Relaxed structures: In0.1875Ga0.8125As/Al0.5Ga0.5As0.3125P0.6875 on GaAs(001)

Each layer is strained to the substrate's lattice, and an alloy is one quasirandom cell.

A superlattice of the two layers (Al10As33Ga34In4P15), relaxed in r2SCAN:
96
Lattice="7.9917 0 0 0 7.9917 0 0 0 33.5752" pbc="T T T"
Ga 4.005 4.041 0.72
Ga 3.994 7.941 0.699
In 0.004 0.001 0.79
Ga 7.984 4.001 0.805
As 2.036 4.007 2.176
As 5.956 4.006 2.192
As 5.864 7.981 2.249
As 2.13 7.981 2.251
Ga 2.07 2.014 3.614
Ga 5.923 2.009 3.618
Ga 2.058 5.978 3.635
Ga 5.934 5.983 3.641
As 0.002 1.997 4.903
As 0.001 5.995 4.931
As 3.995 2.009 5.142
As 3.995 5.983 5.148
In 0.001 0.008 6.551
Ga 3.995 0.001 6.576
In 0 3.988 6.55
Ga 3.996 3.995 6.57
As 2.087 0.002 8.094
As 5.905 0.002 8.094
As 2.1 3.994 8.074
As 5.892 3.994 8.074
Ga 2.053 2.01 9.492
Ga 5.938 2.011 9.493
Ga 2.052 5.983 9.489
Ga 5.939 5.982 9.491
As 0.001 2.083 10.818
As 0.001 5.91 10.818
As 3.994 1.994 10.984
As 3.994 5.999 10.984
Ga 0.004 3.996 12.326
Ga 3.997 0.002 12.412
In 7.99 0.001 12.35
Ga 3.992 3.995 12.39
As 1.983 3.995 13.79
As 6.009 3.995 13.772
As 2.072 0.003 13.893
As 5.918 0.003 13.896
Ga 5.99 2.038 15.245
Ga 2.006 5.969 15.248
Ga 5.985 5.955 15.237
Ga 2.002 2.024 15.257
As 7.986 5.98 16.645
As 4.002 2.034 16.665
As 7.985 2.011 16.669
As 4.001 5.958 16.661
Ga 4.037 7.99 18.026
Al 7.948 7.978 18.048
Ga 3.997 3.998 18.111
Ga 7.99 4.009 18.098
P 2.002 4.005 19.425
P 5.991 4.006 19.423
As 2.007 7.982 19.401
P 5.983 7.982 19.389
Al 5.991 1.99 20.702
Ga 5.951 6.002 20.743
Ga 2.001 2.041 20.758
Ga 2.045 5.952 20.792
As 4.014 1.994 22.137
As 7.972 1.993 22.137
P 4.013 5.998 22.138
As 7.978 5.999 22.137
Ga 4.046 4.041 23.489
Al 7.94 3.999 23.525
Al 3.998 7.949 23.523
Al 7.99 7.989 23.554
As 2.006 4.001 24.863
P 5.986 4.003 24.87
P 2.004 7.986 24.856
P 5.988 7.986 24.86
Al 2.004 1.951 26.222
Al 5.988 1.999 26.176
Ga 1.998 6.039 26.225
Al 5.995 5.993 26.182
P 4.011 1.986 27.505
P 7.976 1.994 27.517
P 4.009 6.006 27.507
P 7.978 5.997 27.518
Ga 3.997 3.998 28.803
Ga 7.991 4.004 28.846
Ga 4.047 7.99 28.836
Al 7.938 7.983 28.835
P 2.023 4.002 30.141
P 5.968 4.002 30.143
As 1.999 7.985 30.186
P 5.991 7.98 30.204
Al 5.978 2.02 31.47
Ga 2.014 2.063 31.508
Ga 2.055 5.93 31.536
Ga 5.94 5.964 31.509
As 4.007 2.008 32.917
As 7.981 2.103 32.861
As 7.987 5.894 32.862
P 4.003 5.978 32.909
